Relaxed structures from a DFT study of interstitial N at the coincidence interface of Si-terminated NiSi2(111) with Ti-terminated TiN(111)

They can include metastable forms and reference structures, such as a clean host or a free molecule. Learned potentials proposed many of the starting structures, and made any amorphous part.

A slab (N37Ni35Si70Ti48, net moment 7.3 μB), relaxed in r2SCAN with the first 45 atoms held:
190
Lattice="9.52 3.2978 0 -7.616 6.5957 0 0 0 36.29" pbc="T T F"
N 3.157 1.159 12.534
N 0.295 1.735 12.628
N 5.086 3.35 12.628
N -3.527 4.989 12.628
N -2.555 2.259 12.672
N 7.907 2.807 12.701
N 2.234 3.922 12.666
N -0.645 4.449 12.701
N -6.39 5.574 12.666
N 4.113 6.116 12.701
N 1.253 6.656 12.745
N -1.605 7.173 12.666
Ti 4.711 1.685 13.67
Ti 1.925 2.243 13.67
Ti -4.781 6.147 13.67
Ti -0.062 0.108 13.814
Ti 3.856 4.473 13.814
Ti -1.939 5.492 13.814
Ti -0.971 2.774 13.925
Ti -3.793 3.373 13.925
Ti 6.619 3.927 13.925
Ti 0.979 4.978 13.91
Ti 2.844 7.257 13.91
Ti -0.063 7.733 13.91
Si 1.121 2.339 15.942
Si 5.196 2.333 15.942
Si -4.462 5.402 15.942
Si 2.997 5.608 15.928
Si -0.526 5.669 15.928
Si 1.288 8.69 15.928
Si -2.555 2.259 15.977
Ni 3.157 1.159 16.403
Ni -0.691 1.114 16.601
Ni -2.496 4.445 16.601
Ni 5.042 4.515 16.601
Ni 1.219 4.474 16.86
Ni 3.159 7.717 16.86
Ni -0.619 7.776 16.86
Si -0.662 3.339 17.449
Si 3.169 3.348 17.356
Si 6.954 3.377 17.449
Si -6.36 6.671 17.356
Si -2.569 6.651 17.356
Si 5.083 6.656 17.449
Si 1.253 6.656 17.575
Ti -0.019 0.057 6.504
Ti 4.748 1.709 6.501
Ti 1.884 2.259 6.501
Ti -0.971 2.806 6.504
Ti -3.822 3.353 6.504
Ti 6.649 3.908 6.504
Ti 3.793 4.458 6.503
Ti 0.935 5.006 6.507
Ti -1.917 5.551 6.503
Ti -4.776 6.099 6.501
Ti 2.84 7.201 6.507
Ti -0.014 7.754 6.507
N 1.567 0.606 7.653
N -1.289 1.155 7.664
N 6.331 2.254 7.66
N 3.476 2.809 7.653
N 0.621 3.356 7.66
N -2.234 3.903 7.664
N -5.095 4.456 7.66
N 5.379 5.008 7.664
N 2.524 5.559 7.663
N -0.329 6.101 7.663
N -3.186 6.65 7.653
N 1.566 8.3 7.663
Ti 3.157 1.157 8.859
Ti 0.299 1.71 8.882
Ti -2.554 2.256 8.896
Ti 7.915 2.804 8.894
Ti 5.066 3.357 8.882
Ti 2.209 3.912 8.883
Ti -0.647 4.455 8.894
Ti -3.508 5 8.882
Ti -6.37 5.554 8.883
Ti 4.108 6.107 8.894
Ti 1.253 6.654 8.903
Ti -1.599 7.197 8.883
N 4.755 1.709 10.138
N 1.881 2.265 10.138
N -4.78 6.095 10.138
N -0.036 0.052 10.16
N -0.97 2.805 10.169
N -3.821 3.357 10.169
N 6.646 3.909 10.169
N 3.796 4.477 10.16
N 0.943 5.012 10.173
N -1.904 5.541 10.16
N 2.831 7.207 10.173
N -0.014 7.744 10.172
Ti 1.559 0.602 11.382
Ti 6.359 2.258 11.441
Ti 3.474 2.82 11.381
Ti 0.604 3.381 11.44
Ti -5.107 4.432 11.441
Ti -3.178 6.648 11.382
Ti -1.286 1.155 11.452
Ti -2.234 3.908 11.452
Ti 5.375 5.009 11.453
Ti 2.515 5.563 11.475
Ti -0.323 6.108 11.475
Ti 1.568 8.294 11.475
Si 3.156 1.157 18.838
Si -0.656 1.155 18.948
Si -2.546 4.454 18.945
Si 5.052 4.466 18.946
Si 1.255 4.467 19.096
Si -0.642 7.753 19.093
Si 3.154 7.755 19.096
Ni 3.188 3.329 19.745
Ni -2.59 6.635 19.727
Ni -6.361 6.696 19.747
Ni -0.67 3.337 19.793
Ni 6.948 3.392 19.777
Ni 5.092 6.649 19.799
Ni 1.259 6.661 19.896
Si 5.066 2.233 20.54
Si -4.473 5.565 20.547
Si -2.551 2.257 20.597
Si 1.265 2.268 20.558
Si 3.177 5.537 20.563
Si -0.671 5.551 20.556
Si 1.247 8.886 20.557
Si 3.175 3.332 22.094
Si -0.651 3.351 22.125
Si 6.946 3.373 22.105
Si -2.567 6.635 22.074
Si -6.367 6.679 22.096
Si 5.079 6.653 22.134
Si 1.263 6.666 22.171
Ni 5.072 2.213 22.869
Ni -2.546 2.256 22.934
Ni 1.261 2.271 22.903
Ni 3.172 5.532 22.893
Ni -4.476 5.565 22.888
Ni -0.649 5.566 22.878
Ni 1.227 8.891 22.878
Si 5.069 4.413 23.65
Si 3.127 7.765 23.633
Si -0.637 1.168 23.714
Si 3.156 1.167 23.697
Si -2.547 4.474 23.651
Si 1.245 4.46 23.696
Si -0.648 7.753 23.715
Si -2.529 2.246 25.247
Si 5.063 2.218 25.221
Si 3.137 5.533 25.225
Si -4.465 5.586 25.221
Si -0.631 5.575 25.231
Si 1.221 8.88 25.23
Si 1.255 2.262 25.254
Ni 5.061 4.391 25.938
Ni -2.515 4.49 25.941
Ni 3.104 7.78 25.922
Ni 3.154 1.171 26.038
Ni 1.24 4.452 26.036
Ni -0.634 1.16 26.052
Ni -0.65 7.756 26.08
Si 5.055 6.652 26.484
Si -0.663 3.357 26.857
Si 3.151 3.367 26.857
Si 6.966 3.37 26.862
Si -6.354 6.651 26.855
Si -2.567 6.651 26.862
Si 1.261 6.65 26.859
Si 5.056 4.406 28.302
Si -2.518 4.473 28.304
Si 3.12 7.776 28.291
Si -0.632 1.129 28.449
Si 3.174 1.185 28.443
Si 1.219 4.456 28.443
Si -0.652 7.752 28.482
Ni 5.056 6.65 28.592
Ni -0.714 3.328 29.157
Ni 3.16 3.423 29.158
Ni 6.93 3.39 29.165
Ni -6.306 6.609 29.156
Ni -2.568 6.606 29.165
Ni 1.301 6.669 29.162
Si 5.035 2.247 29.882
Si 1.251 2.255 29.856
Si -0.631 5.541 29.877
Si 1.256 8.877 29.875
Si -4.453 5.214 29.952
Si 3.441 5.732 29.952
Si 6.664 5.715 29.95
N 5.054 6.655 30.576
